Relaxed point defects in LiNaAl3SbTe4 (P1)

Each is one defect in a periodic cell, named by the atoms that it adds and removes. Nearby atoms may have rearranged, and its site needn't be the most stable one. Unless it was free, the lattice is the bulk crystal's, which may come from another functional.

Te in place of one Li atom (Al15Li4Na5Sb5Te21, charge +3), relaxed in r2SCAN+rVV10:
50
Lattice="-8.9147 -3.1157 6.7514 -4.3518 -8.5667 -6.7615 4.1876 -8.8989 6.8062" pbc="T T T"
Te -4.074 -8.771 -6.187
Na -2.87 -9.577 -2.949
Te -5.633 -10.051 -2.078
Al -6.633 -7.718 -1.395
Al -1.832 -13.204 -0.935
Te -1.287 -8.287 -0.732
Te -4.185 -13.871 -0.308
Li -2.695 -6.025 -0.036
Li -5.483 -11.529 0.2
Te -5.362 -6.467 0.648
Te -8.071 -12.353 0.76
Te -0.14 -12.223 0.783
Al -3.953 -15.823 1.437
Al -8.881 -9.814 1.388
Al -1.24 -9.769 1.42
Te -1.177 -4.388 1.606
Te -3.81 -10.135 1.795
Te -6.487 -16.286 1.873
Te -11.388 -10.142 2.214
Al -2.612 -2.388 2.61
Al -7.76 -14.201 2.712
Al -5.246 -8.16 2.721
Al -0.2 -14.045 2.756
Sb -10.163 -15.462 3.335
Sb -5.038 -3.106 3.339
Sb -2.566 -14.892 3.434
Sb -7.665 -8.895 3.488
Sb 0.024 -8.817 3.504
Na -3.909 -12.254 3.831
Na -1.267 -6.157 3.973
Na -9.304 -6.449 4.152
Na -6.56 -18.125 4.253
Te -6.59 -13.151 4.759
Te 1.062 -13.052 4.788
Te -3.934 -7.21 4.793
Al -7.785 -10.866 5.216
Al -0.085 -10.767 5.286
Al -4.809 -4.822 5.286
Te -2.453 -11.244 6.231
Te -7.25 -5.492 6.191
Te -4.872 -16.965 6.315
Li -3.768 -8.977 6.854
Li -6.282 -14.722 7.008
Te -6.45 -9.716 7.258
Te 1.315 -9.625 7.293
Al -7.528 -7.418 8.058
Al -2.283 -12.99 8.165
Te -4.832 -13.289 8.864
Al -6.486 -11.34 9.377
Te -5.184 -9.565 11.042

Te in place of one Li atom (Al15Li4Na5Sb5Te21, charge -1), loosely relaxed in r2SCAN+rVV10:
50
Lattice="-8.9147 -3.1157 6.7514 -4.3518 -8.5667 -6.7615 4.1876 -8.8989 6.8062" pbc="T T T"
Te -4.004 -7.355 -5.227
Na -2.934 -9.199 -2.921
Te -5.704 -9.951 -2.13
Al -6.81 -7.643 -1.517
Al -1.519 -13.617 -1.433
Te -3.939 -13.999 -0.506
Te -1.303 -8.156 -0.535
Li -5.264 -11.69 -0.056
Li -2.753 -5.843 -0.07
Te -7.849 -12.539 0.555
Te -0.226 -12.384 0.637
Te -5.402 -6.534 0.563
Al -8.53 -10.056 1.205
Al -1.159 -9.953 1.348
Al -4.034 -15.779 1.441
Te -1.156 -4.362 1.601
Te -3.74 -10.295 1.716
Te -6.606 -16.215 1.831
Al -5.035 -8.226 2.638
Al -2.65 -2.406 2.572
Al -8.05 -14.207 2.691
Al -0.606 -14.047 2.739
Te -10.549 -9.816 2.69
Sb -10.499 -14.929 3.382
Sb -7.394 -9.052 3.385
Sb 0.087 -8.969 3.412
Sb -5.044 -3.223 3.355
Sb -3.039 -14.583 3.584
Na -1.084 -6.27 3.836
Na -6.73 -18.203 4.035
Na -4.311 -11.882 4.144
Na -9.198 -6.654 4.118
Te 0.954 -13.001 4.669
Te -3.767 -7.234 4.684
Te -6.838 -13.237 4.804
Al -7.796 -10.853 5.305
Al -5.02 -5.009 5.291
Al -0.022 -10.693 5.407
Te -4.952 -17.182 6.221
Te -7.415 -5.308 6.227
Te -2.41 -11.204 6.332
Li -3.846 -8.951 6.83
Li -6.411 -14.973 6.964
Te -6.471 -9.686 7.365
Te 1.435 -9.549 7.369
Al -7.448 -7.2 8.02
Al -2.314 -13.062 8.187
Te -4.878 -13.486 8.668
Al -6.361 -11.426 9.456
Te -5.088 -10.508 11.515

Te in place of one Li atom (Al15Li4Na5Sb5Te21, charge +2, atomic moments summing to 0.5 μB), loosely relaxed in r2SCAN+rVV10:
50
Lattice="-8.9147 -3.1157 6.7514 -4.3518 -8.5667 -6.7615 4.1876 -8.8989 6.8062" pbc="T T T"
Na -3.012 -9.332 -2.644
Te -5.77 -10.048 -2.044
Al -6.779 -7.723 -1.373
Al -1.715 -13.296 -1.157
Te -1.232 -8.151 -0.564
Te -4.074 -13.933 -0.419
Te -12.175 -11.381 -0.377
Li -5.479 -11.675 0.132
Li -2.754 -5.966 0.061
Te -5.425 -6.523 0.643
Te -8.104 -12.343 0.726
Te -0.197 -12.27 0.754
Al -4.004 -15.842 1.391
Al -1.246 -9.831 1.449
Al -8.991 -9.877 1.479
Te -1.153 -4.327 1.569
Te -3.834 -10.199 1.709
Te -6.582 -16.15 1.808
Te -11.62 -10.198 2.106
Al -2.638 -2.373 2.575
Al -5.233 -8.225 2.71
Al -7.914 -14.116 2.751
Al -0.376 -14.018 2.783
Sb -10.374 -14.947 3.412
Sb -5.012 -3.233 3.355
Sb -2.741 -14.863 3.473
Sb -7.648 -8.956 3.535
Sb 0.045 -8.919 3.549
Na -1.134 -6.183 3.849
Na -3.929 -12.143 3.922
Na -6.395 -18.079 4.042
Na -9.378 -6.54 4.126
Te -3.763 -7.32 4.692
Te -6.609 -13.126 4.781
Te 0.987 -13.101 4.798
Al -4.795 -5.001 5.286
Al -7.718 -10.836 5.376
Al -0.008 -10.744 5.463
Te -7.225 -5.697 6.05
Te -2.413 -11.236 6.33
Te -4.992 -17.006 6.401
Li -3.802 -8.977 6.869
Li -6.397 -14.736 6.991
Te 1.507 -9.556 7.337
Te -6.424 -9.692 7.457
Al -2.312 -13.047 8.202
Al -7.471 -7.31 8.178
Te -4.863 -13.39 8.825
Al -6.422 -11.42 9.537
Te -5.006 -9.861 11.244

Te in place of one Al atom (Al14Li5Na5Sb5Te21, charge +3), relaxed in r2SCAN+rVV10:
50
Lattice="-8.9147 -3.1157 6.7514 -4.3518 -8.5667 -6.7615 4.1876 -8.8989 6.8062" pbc="T T T"
Te -4.181 -7.232 -4.492
Na -3.023 -9.165 -2.445
Te -5.794 -10.141 -1.968
Te -2.929 -4.054 -2.032
Al -1.471 -13.495 -1.382
Al -6.71 -7.843 -1.219
Te -1.013 -8.027 -0.629
Te -3.86 -13.957 -0.476
Li -2.618 -5.888 -0.003
Li -5.209 -11.722 0.127
Te -7.807 -12.607 0.647
Te -0.185 -12.182 0.64
Te -5.331 -6.445 0.58
Al -4.015 -15.833 1.292
Al -1.072 -9.706 1.368
Te -9.146 -10.183 1.572
Te -3.659 -10.116 1.618
Te -6.601 -16.045 1.669
Te -1.101 -4.415 1.72
Al -5.096 -8.19 2.563
Al -2.645 -2.509 2.641
Al -0.213 -13.623 2.81
Al -8.024 -14.175 2.874
Sb -2.459 -15.168 3.393
Sb -5.069 -3.171 3.384
Sb -10.502 -14.763 3.505
Sb -7.485 -8.966 3.5
Sb 0.161 -8.82 3.491
Na -3.756 -12.286 3.607
Na -6.478 -17.992 3.921
Na -1.306 -6.254 4.037
Na -9.033 -6.364 4.156
Te -6.419 -13.183 4.711
Te -4.025 -7.278 4.737
Al 0.04 -10.698 5.336
Al -5.078 -4.954 5.315
Al -7.462 -10.855 5.424
Te -2.371 -11.338 6.099
Te -7.41 -5.224 6.403
Te -5.009 -17.056 6.451
Li 3.913 -8.928 6.71
Li -3.687 -9.087 6.767
Li -6.45 -14.665 7.05
Te 1.357 -9.643 7.406
Te -6.288 -9.561 7.462
Al -2.29 -12.959 8.157
Al -7.422 -7.169 8.172
Te -4.824 -13.348 8.701
Al -6.275 -11.316 9.534
Te -4.851 -10.257 11.471

Te in place of one Al atom (Al14Li5Na5Sb5Te21, charge +2, atomic moments summing to 0.6 μB), relaxed in r2SCAN+rVV10:
50
Lattice="-8.9147 -3.1157 6.7514 -4.3518 -8.5667 -6.7615 4.1876 -8.8989 6.8062" pbc="T T T"
Te -4.033 -7.185 -4.549
Na -3.007 -9.189 -2.512
Te -2.926 -4.043 -2.014
Te -5.819 -10.057 -1.947
Al -1.518 -13.492 -1.36
Al -6.755 -7.737 -1.242
Te -1.08 -8.015 -0.615
Te -3.901 -13.952 -0.422
Li -2.637 -5.863 0.04
Li -5.307 -11.724 0.113
Te -7.788 -12.772 0.627
Te -0.186 -12.146 0.618
Te -5.325 -6.456 0.617
Al -4.01 -15.865 1.318
Te -9.043 -10.108 1.306
Al -1.138 -9.703 1.372
Te -3.713 -10.156 1.628
Te -1.103 -4.397 1.759
Te -6.509 -16.298 1.907
Al -5.164 -8.24 2.602
Al -2.645 -2.481 2.68
Al -7.973 -14.297 2.805
Al -0.165 -13.589 2.784
Sb -2.34 -15.17 3.323
Sb -7.601 -8.943 3.427
Sb -5.045 -3.227 3.422
Sb -10.468 -14.798 3.492
Sb 0.142 -8.833 3.481
Na -3.726 -12.336 3.618
Na -9.055 -6.365 4.114
Na -1.291 -6.246 4.062
Na -6.461 -18.135 4.224
Te -6.458 -13.111 4.626
Te -3.976 -7.35 4.73
Al -7.553 -10.82 5.337
Al -5.017 -5.037 5.34
Al 0.049 -10.69 5.353
Te -2.36 -11.347 6.117
Te -5.04 -16.667 6.387
Te -7.394 -5.298 6.354
Li 3.98 -8.972 6.728
Li -3.667 -9.08 6.823
Li -6.503 -14.419 6.997
Te 1.405 -9.651 7.407
Te -6.324 -9.577 7.413
Al -2.267 -12.967 8.178
Al -7.418 -7.19 8.173
Te -4.816 -13.3 8.723
Al -6.304 -11.291 9.513
Te -4.932 -10.27 11.5

Sb in place of one Na atom (Al15Li5Na4Sb6Te20, charge +2), relaxed in r2SCAN+rVV10:
50
Lattice="-8.9147 -3.1157 6.7514 -4.3518 -8.5667 -6.7615 4.1876 -8.8989 6.8062" pbc="T T T"
Na -2.943 -9.085 -2.723
Te -3.088 -4.303 -2.052
Te -5.65 -10.014 -2.019
Al -6.724 -7.708 -1.454
Al -1.521 -13.507 -1.391
Te -3.925 -13.939 -0.51
Te -1.306 -8.115 -0.442
Li -0.042 -0.082 0.016
Li -5.383 -11.721 0.096
Li -2.688 -5.904 0.176
Te -0.172 -12.316 0.645
Te -5.358 -6.536 0.611
Te -8.06 -12.253 0.69
Al -9.22 -9.862 1.283
Al -3.927 -15.728 1.392
Al -1.267 -9.948 1.442
Te -11.745 -10.317 1.742
Te -1.098 -4.394 1.739
Te -6.52 -16.007 1.799
Te -3.879 -10.239 1.822
Al -0.171 -14.135 2.615
Al -8.014 -14.053 2.716
Al -5.222 -8.173 2.709
Al -2.585 -2.428 2.691
Sb -2.577 -14.797 3.444
Sb -7.762 -8.95 3.386
Sb -5.028 -3.135 3.435
Sb -10.441 -14.779 3.478
Sb 0.11 -9.034 3.487
Na -6.611 -18.002 3.975
Na -3.896 -12.201 4.016
Na -1.181 -6.371 3.963
Sb -9.132 -6.432 4.146
Te -6.686 -12.905 4.679
Te -3.911 -7.265 4.766
Al -4.897 -4.914 5.345
Al 0.148 -10.79 5.438
Al -7.839 -10.709 5.475
Te -4.968 -16.947 6.238
Te -2.267 -11.264 6.314
Te -7.298 -5.421 6.333
Li -6.458 -14.706 6.754
Li -3.672 -8.99 6.907
Te 1.498 -9.588 7.441
Te -6.362 -9.68 7.467
Al -2.126 -13.05 8.207
Al -7.403 -7.287 8.255
Te -4.77 -13.448 8.61
Al -6.367 -11.433 9.554
Te -4.979 -10.36 11.482

Sb in place of one Na atom (Al15Li5Na4Sb6Te20, charge -2), loosely relaxed in r2SCAN+rVV10:
50
Lattice="-8.9147 -3.1157 6.7514 -4.3518 -8.5667 -6.7615 4.1876 -8.8989 6.8062" pbc="T T T"
Na -2.854 -9.141 -2.851
Te -5.578 -9.983 -1.995
Te -2.931 -4.128 -2.001
Al -1.557 -13.554 -1.395
Al -6.652 -7.66 -1.375
Te -1.297 -8.197 -0.491
Te -3.959 -13.953 -0.418
Li -2.563 -5.876 0.084
Li -5.451 -11.709 0.162
Te -0.188 -12.31 0.648
Te -8.154 -12.368 0.68
Te -5.18 -6.652 0.676
Al -9.094 -9.865 1.441
Al -3.893 -15.733 1.509
Al -1.331 -9.941 1.502
Te -11.703 -10.218 1.747
Te -1.107 -4.42 1.85
Te -6.494 -16.117 1.905
Te -3.911 -10.406 1.998
Al -8.035 -14.128 2.731
Al -0.071 -14.01 2.748
Al -2.565 -2.423 2.734
Al -5.384 -8.359 2.807
Sb -10.477 -14.894 3.397
Sb -2.515 -14.723 3.528
Sb -7.898 -8.824 3.539
Sb -0.169 -8.724 3.533
Sb -4.979 -3.222 3.486
Na -6.692 -18.165 4.108
Na -1.515 -6.13 4.202
Na -3.878 -12.187 4.479
Te -6.73 -13.084 4.718
Te -4.073 -7.372 4.877
Al 0.402 -10.571 5.317
Al -7.781 -10.758 5.375
Al -5.154 -5.04 5.41
Te -7.595 -5.596 6.081
Te -4.891 -17.027 6.263
Te -1.87 -11.019 6.37
Li -8.782 -3.204 6.73
Li -6.36 -14.786 7.04
Li -3.775 -9.128 7.028
Te -6.482 -9.764 7.516
Te 1.664 -9.504 7.523
Te -4.376 -12.889 7.712
Al -1.856 -13.028 8.073
Al -7.416 -7.29 8.077
Al -6.537 -11.865 9.603
Sb -5.756 -14.391 9.713
Te -5.135 -10.44 11.441

Sb in place of one Na atom (Al15Li5Na4Sb6Te20, charge +1, atomic moments summing to 0.4 μB), relaxed in r2SCAN+rVV10:
50
Lattice="-8.9147 -3.1157 6.7514 -4.3518 -8.5667 -6.7615 4.1876 -8.8989 6.8062" pbc="T T T"
Na -2.93 -9.063 -2.707
Te -5.656 -9.98 -2.041
Al -1.552 -13.475 -1.403
Al -6.748 -7.685 -1.44
Te -3.965 -13.935 -0.537
Te -1.266 -8.085 -0.449
Li -5.347 -11.675 0.083
Li -2.725 -5.854 0.1
Te -0.193 -12.312 0.63
Te -5.398 -6.496 0.621
Te -8.007 -12.266 0.716
Al -9.202 -9.896 1.317
Al -3.971 -15.747 1.354
Al -1.24 -9.924 1.43
Te -11.756 -10.311 1.747
Te -1.095 -4.321 1.657
Te -6.556 -16.048 1.781
Te -3.838 -10.243 1.836
Al -0.236 -14.135 2.59
Al -2.581 -2.385 2.65
Al -8.002 -14.079 2.744
Al -5.214 -8.177 2.679
Sb -2.639 -14.817 3.411
Sb -7.662 -9.121 3.387
Sb -4.999 -3.118 3.403
Sb -10.456 -14.761 3.459
Sb 0.129 -8.985 3.46
Na -1.159 -6.313 3.847
Na -6.603 -18.016 4
Na -3.933 -12.207 4.055
Sb -9.084 -6.889 4.536
Te 0.983 -13.182 4.703
Te -3.869 -7.233 4.706
Te -6.667 -13.079 4.783
Al -4.831 -4.881 5.327
Al 0.108 -10.767 5.389
Al -7.761 -10.815 5.467
Te -4.977 -16.969 6.282
Te -2.291 -11.225 6.328
Te -7.222 -5.345 6.283
Li -8.932 -3.173 6.715
Li -3.722 -8.963 6.837
Li -6.402 -14.734 6.979
Te -6.375 -9.629 7.441
Te 1.5 -9.566 7.382
Al -2.251 -13.009 8.244
Al -7.391 -7.203 8.18
Te -4.802 -13.435 8.797
Al -6.326 -11.408 9.51
Te -4.999 -10.301 11.476

Sb in place of one Na atom (Al15Li5Na4Sb6Te20, charge -1, atomic moments summing to 0.4 μB), relaxed in r2SCAN+rVV10:
50
Lattice="-8.9147 -3.1157 6.7514 -4.3518 -8.5667 -6.7615 4.1876 -8.8989 6.8062" pbc="T T T"
Na -2.827 -9.207 -2.748
Te -5.61 -9.944 -2.014
Te -3.065 -4.201 -1.92
Al -1.543 -13.618 -1.463
Al -6.714 -7.646 -1.403
Te -3.951 -13.96 -0.514
Te -1.297 -8.141 -0.456
Li -5.387 -11.678 0.123
Li -13.137 -11.787 0.18
Li -2.64 -5.911 0.223
Te -0.215 -12.379 0.622
Te -8.105 -12.277 0.691
Te -5.319 -6.539 0.66
Al -3.922 -15.711 1.442
Al -1.268 -9.974 1.427
Al -9.102 -9.823 1.431
Te -6.522 -16.026 1.811
Te -1.109 -4.339 1.792
Te -11.675 -10.235 1.89
Te -3.862 -10.3 1.956
Al -8.037 -14.059 2.719
Al -0.139 -14.062 2.742
Al -2.599 -2.402 2.726
Al -5.338 -8.243 2.786
Sb -10.449 -14.916 3.369
Sb 0.17 -8.953 3.405
Sb -2.588 -14.722 3.495
Sb -7.843 -8.803 3.516
Sb -5.025 -3.13 3.484
Na -1.202 -6.36 3.931
Na -6.673 -18.04 3.976
Na -3.964 -12.161 4.338
Te -6.782 -13.037 4.749
Te -3.923 -7.215 4.75
Al -7.774 -10.672 5.435
Al 0.244 -10.648 5.401
Al -5.068 -4.936 5.405
Te -7.512 -5.467 6.064
Te -4.95 -17.024 6.231
Te -2.084 -11.039 6.371
Li -3.87 -8.94 6.904
Li -6.422 -14.841 7.01
Te -6.501 -9.606 7.487
Te 1.582 -9.517 7.497
Te -4.642 -12.899 7.882
Al -7.412 -7.21 8.001
Al -2.048 -12.964 8.167
Sb -5.726 -14.961 9.882
Al -6.124 -12.307 10.031
Te -4.96 -10.512 11.589

Sb in place of one Li atom (Al15Li4Na5Sb6Te20, charge +2), loosely relaxed in r2SCAN+rVV10:
50
Lattice="-8.9147 -3.1157 6.7514 -4.3518 -8.5667 -6.7615 4.1876 -8.8989 6.8062" pbc="T T T"
Sb -3.963 -9.918 -4.96
Na -2.788 -8.777 -2.274
Te -2.944 -4.276 -2.168
Te -5.665 -9.912 -2.081
Al -1.732 -13.457 -1.394
Al -6.789 -7.603 -1.401
Te -4.137 -13.934 -0.543
Te -1.082 -7.939 -0.134
Li -5.361 -11.624 0.094
Li -2.774 -5.79 0.062
Te -0.258 -12.359 0.618
Te -8.024 -12.311 0.627
Te -5.387 -6.522 0.643
Al -4.003 -15.689 1.406
Al -1.194 -9.974 1.532
Al -9.045 -9.949 1.454
Te -11.723 -10.286 1.691
Te -1.082 -4.253 1.688
Te -3.801 -10.266 1.831
Te -6.58 -16.127 1.876
Al -8 -14.056 2.644
Al -0.27 -14.102 2.699
Al -5.295 -8.284 2.693
Al -2.784 -2.362 2.71
Sb -10.551 -14.775 3.253
Sb -5.177 -3.104 3.444
Sb -2.699 -14.717 3.47
Sb -7.73 -8.987 3.513
Sb 0.207 -9.023 3.52
Na -9.207 -6.401 3.795
Na -1.179 -6.406 3.775
Na -6.777 -18.006 4.168
Na -4.019 -12.088 4.18
Te -6.76 -13.145 4.742
Te -3.909 -7.216 4.656
Al -4.921 -4.909 5.315
Al -7.698 -10.809 5.413
Al 0.277 -10.839 5.388
Te -7.39 -5.546 6.075
Te -2.12 -11.2 6.298
Te -4.966 -17.068 6.353
Li -3.564 -8.938 6.747
Li -6.466 -14.83 6.892
Te -6.189 -9.728 7.389
Te 1.549 -9.531 7.469
Al -7.332 -7.44 7.951
Al -2.24 -13.013 8.165
Te -4.827 -13.298 8.486
Al -6.284 -11.377 9.546
Te -5.155 -10.293 11.626

Sb in place of one Li atom (Al15Li4Na5Sb6Te20, charge -2), loosely relaxed in r2SCAN+rVV10:
50
Lattice="-8.9147 -3.1157 6.7514 -4.3518 -8.5667 -6.7615 4.1876 -8.8989 6.8062" pbc="T T T"
Sb -4.026 -7.569 -5.294
Na -3.03 -9.262 -2.79
Te -5.811 -9.953 -2.051
Al -6.905 -7.617 -1.506
Al -1.497 -13.634 -1.391
Te -3.953 -14.016 -0.531
Te -1.299 -8.115 -0.49
Li -2.769 -5.811 -0.081
Li -5.254 -11.705 -0.011
Te -5.412 -6.544 0.547
Te -7.853 -12.489 0.572
Te -0.225 -12.418 0.665
Al -8.577 -9.989 1.258
Al -1.1 -9.97 1.338
Al -4.065 -15.756 1.459
Te -1.145 -4.298 1.56
Te -3.69 -10.281 1.706
Te -6.645 -16.177 1.839
Al -2.652 -2.376 2.581
Al -0.557 -14.256 2.7
Al -8.095 -14.159 2.69
Te -10.599 -10.009 2.727
Al -4.969 -8.214 2.653
Sb -5.041 -3.22 3.34
Sb -10.517 -14.944 3.415
Sb -7.346 -8.957 3.362
Sb 0.138 -9.004 3.412
Sb -3.047 -14.557 3.582
Na -0.971 -6.28 3.714
Na -6.756 -18.199 4.007
Na -4.317 -11.86 4.128
Na -9.213 -6.66 4.121
Te 0.959 -13.037 4.631
Te -3.646 -7.19 4.655
Te -6.871 -13.168 4.783
Al -7.838 -10.772 5.244
Al -4.951 -4.997 5.283
Al -0.002 -10.736 5.398
Te -5.049 -17.147 6.239
Te -7.343 -5.349 6.191
Te -2.406 -11.206 6.329
Li -3.832 -8.92 6.785
Li -6.461 -14.9 6.953
Te -6.466 -9.677 7.341
Te 1.402 -9.527 7.387
Al -7.417 -7.197 8.017
Al -2.307 -13.077 8.177
Te -4.866 -13.476 8.676
Al -6.319 -11.384 9.473
Te -5.07 -10.539 11.602

Sb in place of one Li atom (Al15Li4Na5Sb6Te20, charge +1, atomic moments summing to 0.5 μB), loosely relaxed in r2SCAN+rVV10:
50
Lattice="-8.9147 -3.1157 6.7514 -4.3518 -8.5667 -6.7615 4.1876 -8.8989 6.8062" pbc="T T T"
Sb -3.968 -9.642 -5.254
Na -2.711 -8.948 -2.467
Te -5.623 -9.882 -2.157
Te -3.093 -4.242 -2.094
Al -1.579 -13.61 -1.361
Al -6.746 -7.618 -1.419
Te -4.046 -13.958 -0.554
Te -1.127 -7.947 -0.269
Li -5.345 -11.644 -0.031
Li -2.764 -5.796 0.108
Te -0.216 -12.36 0.644
Te -5.399 -6.486 0.646
Te -7.982 -12.344 0.71
Al -4.054 -15.746 1.361
Al -1.222 -9.942 1.439
Al -8.928 -9.921 1.459
Te -1.077 -4.167 1.588
Te -11.608 -10.164 1.678
Te -3.835 -10.215 1.727
Te -6.592 -16.143 1.929
Al -0.266 -14.091 2.696
Al -5.264 -8.232 2.705
Al -2.748 -2.325 2.653
Al -8.011 -14.114 2.772
Sb -2.68 -14.801 3.398
Sb -5.126 -3.092 3.428
Sb -10.474 -14.821 3.511
Sb 0.112 -9.02 3.479
Sb -7.689 -8.927 3.553
Na -1.107 -6.298 3.702
Na -4.019 -12.182 3.926
Na -9.306 -6.41 4.031
Na -6.813 -18.055 4.205
Te -3.809 -7.197 4.643
Te -6.7 -13.096 4.802
Al -4.826 -4.88 5.316
Al 0.008 -10.826 5.367
Al -7.663 -10.755 5.463
Te -7.249 -5.595 6.096
Te -4.917 -17.074 6.327
Te -2.391 -11.26 6.256
Li -3.661 -8.907 6.802
Li -6.42 -14.836 6.913
Te 1.298 -9.569 7.369
Te -6.264 -9.673 7.519
Al -2.296 -13.004 8.2
Al -7.304 -7.3 8.169
Te -4.859 -13.392 8.631
Al -6.319 -11.434 9.603
Te -5.124 -10.52 11.728

Sb in place of one Al atom (Al14Li5Na5Sb6Te20, charge +2), relaxed in r2SCAN+rVV10:
50
Lattice="-8.9147 -3.1157 6.7514 -4.3518 -8.5667 -6.7615 4.1876 -8.8989 6.8062" pbc="T T T"
Li -4.327 -8.598 -6.722
Na -2.931 -9.153 -2.806
Te -5.643 -10.03 -2.059
Te -2.975 -4.213 -2.036
Al -6.78 -7.77 -1.482
Al -1.41 -13.486 -1.383
Te -1.294 -8.171 -0.521
Te -3.8 -13.845 -0.416
Li -5.437 -11.712 0.043
Li -2.625 -5.892 0.084
Te -5.375 -6.479 0.51
Te -8.06 -12.254 0.688
Te -0.12 -12.305 0.703
Al -9.194 -9.893 1.308
Al -3.877 -15.754 1.371
Al -1.133 -9.899 1.437
Te -6.549 -15.941 1.507
Te -11.737 -10.263 1.796
Te -3.787 -10.34 1.82
Te -1.141 -4.446 1.798
Al -8.054 -14.067 2.673
Al -0.135 -14.078 2.732
Al -2.618 -2.471 2.679
Sb -5.301 -8.201 2.805
Sb -10.445 -14.838 3.427
Sb -5.042 -3.223 3.446
Sb -2.59 -14.791 3.48
Sb -7.966 -8.931 3.506
Sb 0.147 -8.948 3.516
Na -6.557 -17.981 3.773
Na -1.117 -6.297 4.102
Na -9.236 -6.188 4.052
Na -3.925 -12.217 4.156
Te -6.678 -13.1 4.676
Te -3.816 -7.271 5.08
Al -7.784 -10.851 5.398
Al 0.204 -10.774 5.409
Al -5.041 -4.905 5.46
Te -5.004 -17.033 6.201
Te -2.193 -11.214 6.32
Te -7.444 -5.418 6.271
Li -6.397 -14.774 6.836
Li -3.829 -9.24 7.095
Te -6.49 -9.647 7.428
Te 1.542 -9.59 7.444
Al -2.261 -12.988 8.226
Al -7.473 -7.216 8.169
Te -4.849 -13.323 8.52
Al -6.329 -11.369 9.507
Te -4.908 -10.333 11.458

Na in place of one Te atom (Al15Li5Na6Sb5Te19, charge +1), relaxed in r2SCAN+rVV10:
50
Lattice="-8.9147 -3.1157 6.7514 -4.3518 -8.5667 -6.7615 4.1876 -8.8989 6.8062" pbc="T T T"
Na -2.916 -9.062 -2.517
Te -5.656 -10.076 -1.985
Te -2.991 -4.096 -1.985
Al -1.49 -13.445 -1.39
Al -6.676 -7.737 -1.377
Te -3.924 -13.975 -0.531
Te -1.071 -8.039 -0.417
Li -5.411 -11.785 0.147
Li -2.557 -5.799 0.157
Te -5.304 -6.548 0.648
Te -8.088 -12.448 0.721
Te -0.07 -12.29 0.673
Li -0.862 -16.528 0.765
Al -4.019 -15.731 1.418
Al -8.919 -10.005 1.439
Te -0.755 -4.019 1.39
Al -1.138 -9.878 1.451
Te -3.743 -10.24 1.691
Te -11.554 -10.255 1.945
Te -6.533 -16.076 2.009
Na -10.064 -7.31 2.42
Al -5.16 -8.28 2.741
Al -0.068 -14.049 2.756
Al -2.609 -2.597 2.777
Al -7.919 -14.015 2.896
Sb -2.468 -14.916 3.397
Sb -10.391 -14.702 3.471
Sb -7.652 -8.828 3.508
Sb 0.067 -8.888 3.569
Na -1.131 -6.061 3.661
Sb -5.025 -3.53 3.689
Na -3.631 -12.199 3.899
Na -6.484 -18.303 4.014
Te -6.426 -12.857 4.7
Te -3.734 -7.336 4.736
Na -9.112 -5.525 5.264
Al 0.01 -10.734 5.472
Al -7.589 -10.634 5.45
Al -5.305 -5.442 5.759
Te -4.921 -17.066 6.316
Te -2.337 -11.342 6.448
Li -6.233 -14.551 6.734
Li -3.581 -8.984 6.909
Te -6.238 -9.563 7.525
Te 1.303 -9.648 7.571
Al -6.892 -6.856 7.798
Al -2.216 -13.13 8.374
Te -4.822 -13.416 8.971
Al -6.361 -11.326 9.614
Te -4.962 -10.339 11.635

Na in place of one Te atom (Al15Li5Na6Sb5Te19, charge +3), relaxed in r2SCAN+rVV10:
50
Lattice="-8.9147 -3.1157 6.7514 -4.3518 -8.5667 -6.7615 4.1876 -8.8989 6.8062" pbc="T T T"
Na -2.978 -8.999 -2.834
Te -5.639 -9.988 -1.991
Al -1.515 -13.425 -1.454
Al -6.741 -7.661 -1.527
Te -3.948 -13.892 -0.614
Te -1.293 -8.139 -0.523
Li -2.63 -5.849 0.021
Li -5.099 -11.568 0.268
Te -5.331 -6.459 0.532
Te -0.244 -12.28 0.644
Te -7.873 -12.12 0.824
Al -3.997 -15.785 1.204
Al -1.22 -9.869 1.41
Al -9.234 -9.841 1.482
Te -1.024 -4.189 1.455
Te -11.804 -10.311 1.582
Al -5.833 -8.472 2.14
Te -3.788 -10.017 2.315
Al -0.241 -14.143 2.578
Al -2.461 -2.277 2.578
Al -8.017 -14.133 2.663
Sb -4.967 -2.925 3.24
Sb -2.678 -14.87 3.282
Sb -10.472 -14.706 3.403
Sb 0.059 -8.935 3.508
Sb -7.965 -8.906 3.592
Na -1.084 -6.152 3.684
Na -6.367 -17.595 4.096
Na -3.906 -12.365 4.164
Na -9.387 -6.283 4.285
Te -6.669 -13.162 4.697
Te 1.008 -13.159 4.667
Al -7.774 -10.895 5.353
Al 0.101 -10.805 5.383
Al -4.984 -4.113 5.531
Na -4.016 -8.533 5.555
Te -6.865 -5.768 5.871
Te -2.312 -11.177 6.363
Li -8.669 -3.33 6.442
Te -4.861 -16.883 6.461
Li -6.467 -14.719 6.952
Te 1.604 -9.531 7.251
Te -6.415 -9.683 7.393
Al -7.296 -7.183 8.097
Al -2.288 -13.037 8.216
Te -2.325 -7.514 8.199
Li -3.704 -10.007 8.547
Te -4.848 -13.377 8.725
Al -6.392 -11.383 9.522
Te -4.856 -10.209 11.31
